Relaxed structures: Pd9GaSn2

One point defect at a time was put into Pd9GaSn2: Pd vacancy (site 4 of 6); Sn vacancy (site 2 of 2); Ga-on-Sn antisite (site 2 of 2). The perfect cell has 24 atoms. Its lattice was held, and the atoms relaxed.

Pd9GaSn2 (I4mm), relaxed in r2SCAN:
{"group": "I4mm", "cell": {"a": 4.028, "c": 23.027}, "sites": [["Ga", "2a", 0, 0, 0.5006], ["Pd", "2a", 0, 0, 0.1661], ["Pd", "2a", 0, 0, 0.3382], ["Pd", "2a", 0, 0, 0.9998], ["Pd", "4b", 0, 0.5, 0.0793], ["Pd", "4b", 0, 0.5, 0.2522], ["Pd", "4b", 0, 0.5, 0.4216], ["Sn", "2a", 0, 0, 0.6646], ["Sn", "2a", 0, 0, 0.8364]]}

Pd9GaSn2 (I4mm), relaxed in PBEsol:
{"group": "I4mm", "cell": {"a": 3.999, "c": 22.888}, "sites": [["Ga", "2a", 0, 0, 0.5009], ["Pd", "2a", 0, 0, 0.1661], ["Pd", "2a", 0, 0, 0.3381], ["Pd", "2a", 0, 0, 0.9997], ["Pd", "4b", 0, 0.5, 0.0794], ["Pd", "4b", 0, 0.5, 0.2521], ["Pd", "4b", 0, 0.5, 0.4214], ["Sn", "2a", 0, 0, 0.6647], ["Sn", "2a", 0, 0, 0.8362]]}

A neutral Pd vacancy (site 4 of 6) in Pd9GaSn2 (I4mm), 24-atom cell, relaxed in r2SCAN:
23
Lattice="-4.0281 4.0281 0 4.0281 4.0281 0 -2.0141 2.0141 -11.5134" pbc="T T T"
Ga -3.991 8.055 -11.499
Ga -0.037 8.058 -11.499
Pd -2.055 6.409 -11.4
Pd -1.973 9.703 -11.4
Pd -2.014 4.028 -9.905
Pd 0 6.042 -9.715
Pd -4.028 6.042 -9.598
Sn 0.008 4.046 -7.77
Sn -0.008 8.038 -7.77
Pd -1.946 6.029 -7.735
Pd 1.946 6.055 -7.735
Pd -4.028 6.042 -5.849
Pd -2.014 8.056 -5.769
Pd -2.014 4.028 -5.699
Pd 0 6.042 -5.625
Pd -1.88 1.991 -3.735
Sn 0.007 3.974 -3.75
Sn -4.035 4.083 -3.75
Pd -2.148 6.065 -3.735
Pd 0 6.042 -2.024
Pd -2.014 4.028 -1.776
Pd 2.014 4.028 -1.709
Pd 0 2.014 -1.519

A neutral Pd vacancy (site 4 of 6) in Pd9GaSn2 (I4mm), 24-atom cell, relaxed in PBEsol:
23
Lattice="-3.9989 3.9989 0 3.9989 3.9989 0 -1.9995 1.9995 -11.444" pbc="T T T"
Ga -3.956 7.993 -11.421
Ga -0.042 8.003 -11.421
Pd -2.031 6.322 -11.343
Pd -1.967 9.674 -11.343
Pd -1.999 3.999 -9.825
Pd -3.999 5.998 -9.556
Pd 0 5.998 -9.647
Sn 0.024 4.014 -7.727
Pd -1.948 5.969 -7.683
Pd 1.948 6.028 -7.683
Sn -0.024 7.983 -7.727
Pd -3.999 5.998 -5.791
Pd -1.999 3.999 -5.661
Pd -1.999 7.998 -5.736
Pd 0 5.998 -5.612
Pd -1.891 1.974 -3.71
Sn 0.005 3.947 -3.731
Sn -4.004 4.051 -3.731
Pd -2.108 6.023 -3.71
Pd 0 5.998 -1.985
Pd -1.999 3.999 -1.77
Pd 1.999 3.999 -1.709
Pd 0 1.999 -1.533

A neutral Sn vacancy (site 2 of 2) in Pd9GaSn2 (I4mm), 24-atom cell, relaxed in r2SCAN:
23
Lattice="-4.0281 4.0281 0 4.0281 4.0281 0 -2.0141 2.0141 -11.5134" pbc="T T T"
Pd -2.011 4.034 -9.675
Pd -4.022 6.045 -9.675
Pd -0.006 6.039 -9.675
Pd -2.017 8.05 -9.675
Pd -2.014 2.014 -7.686
Sn -4.028 4.028 -7.66
Pd -2.014 6.042 -7.676
Sn 0 4.028 -7.629
Pd -0.001 1.999 -5.681
Pd -2.029 4.027 -5.681
Pd 2.029 4.029 -5.681
Pd 0.001 6.057 -5.681
Sn 0 4.028 -3.775
Pd -2.014 2.014 -3.746
Pd -2.014 6.042 -3.745
Pd -0.001 1.991 -1.85
Pd -2.037 4.027 -1.85
Pd 2.037 4.029 -1.85
Pd 0.001 6.065 -1.85
Ga -2.014 2.014 -0.015
Pd -4.028 4.028 -0.01
Pd 0 4.028 -0.03
Ga -2.014 6.042 -0.026

A neutral Sn vacancy (site 2 of 2) in Pd9GaSn2 (I4mm), 24-atom cell, relaxed in PBEsol:
23
Lattice="-3.9989 3.9989 0 3.9989 3.9989 0 -1.9995 1.9995 -11.444" pbc="T T T"
Pd -1.995 4.005 -9.614
Pd -3.993 6.003 -9.614
Pd -0.006 5.994 -9.614
Pd -2.004 7.992 -9.614
Pd -1.999 1.999 -7.634
Sn -3.999 3.999 -7.616
Sn 0 3.999 -7.576
Pd -1.999 5.998 -7.625
Pd -0.001 1.977 -5.638
Pd -2.022 3.998 -5.638
Pd 2.022 4 -5.638
Pd 0.001 6.021 -5.638
Sn 0 3.999 -3.756
Pd -1.999 1.999 -3.73
Pd -1.999 5.998 -3.729
Pd -0.001 1.973 -1.85
Pd -2.026 3.998 -1.85
Pd 2.026 4 -1.85
Pd 0.001 6.025 -1.85
Ga -1.999 1.999 -0.009
Pd -3.999 3.999 -0.014
Pd 0 3.999 -0.035
Ga -1.999 5.998 -0.023

A neutral Ga-on-Sn antisite (site 2 of 2) in Pd9GaSn2 (I4mm), 24-atom cell, relaxed in r2SCAN:
24
Lattice="-4.0281 4.0281 0 4.0281 4.0281 0 -2.0141 2.0141 -11.5134" pbc="T T T"
Ga -4.028 4.028 -11.511
Pd -2.01 4.031 -9.689
Pd -4.025 6.046 -9.689
Pd -0.003 6.038 -9.689
Pd -2.018 8.054 -9.689
Pd -2.014 2.014 -7.67
Sn -4.028 4.028 -7.712
Sn 0 4.028 -7.674
Pd -2.014 6.042 -7.67
Pd 0 1.988 -5.661
Pd -2.04 4.028 -5.661
Pd 2.04 4.028 -5.661
Pd 0 6.068 -5.661
Ga -4.028 4.028 -3.769
Sn 0 4.028 -3.775
Pd -2.014 2.014 -3.729
Pd -2.014 6.042 -3.727
Pd -0.001 1.993 -1.85
Pd -2.036 4.027 -1.85
Pd 2.036 4.029 -1.85
Pd 0.001 6.064 -1.85
Pd -4.028 4.028 -0.021
Pd 0 4.028 -0.043
Ga -2.014 6.042 -0.008

A neutral Ga-on-Sn antisite (site 2 of 2) in Pd9GaSn2 (I4mm), 24-atom cell, relaxed in PBEsol:
24
Lattice="-3.9989 3.9989 0 3.9989 3.9989 0 -1.9995 1.9995 -11.444" pbc="T T T"
Ga -3.999 3.999 -11.438
Pd -1.996 4.002 -9.628
Pd -3.996 6.002 -9.628
Pd -0.003 5.995 -9.628
Pd -2.003 7.995 -9.628
Sn -3.999 3.999 -7.662
Pd -1.999 1.999 -7.624
Sn 0 3.999 -7.626
Pd -1.999 5.998 -7.624
Pd 0 1.974 -5.63
Pd -2.025 3.999 -5.63
Pd 2.025 3.999 -5.63
Pd 0 6.024 -5.63
Ga -3.999 3.999 -3.752
Sn 0 3.999 -3.753
Pd -1.999 1.999 -3.708
Pd -1.999 5.998 -3.707
Pd -0.001 1.978 -1.84
Pd -2.021 3.998 -1.84
Pd 2.021 4 -1.84
Pd 0.001 6.02 -1.84
Pd -3.999 3.999 -0.02
Pd 0 3.999 -0.043
Ga -1.999 5.998 -0.003
